Relaxed crystal structures

HfTa3SiB3O16 (P-4m2), relaxed in r2SCAN:
{"group": "P-4m2", "cell": {"a": 6.302, "c": 5.629}, "sites": [["Hf", "1a", 0, 0, 0], ["Ta", "1c", 0.5, 0.5, 0.5], ["Ta", "2g", 0, 0.5, 0.2659], ["Si", "1b", 0.5, 0.5, 0], ["B", "1d", 0, 0, 0.5], ["B", "2g", 0, 0.5, 0.7657], ["O", "4j", 0.184, 0, 0.6656], ["O", "4k", 0.314, 0.5, 0.1913], ["O", "4j", 0.3274, 0, 0.067], ["O", "4k", 0.181, 0.5, 0.5837]]}
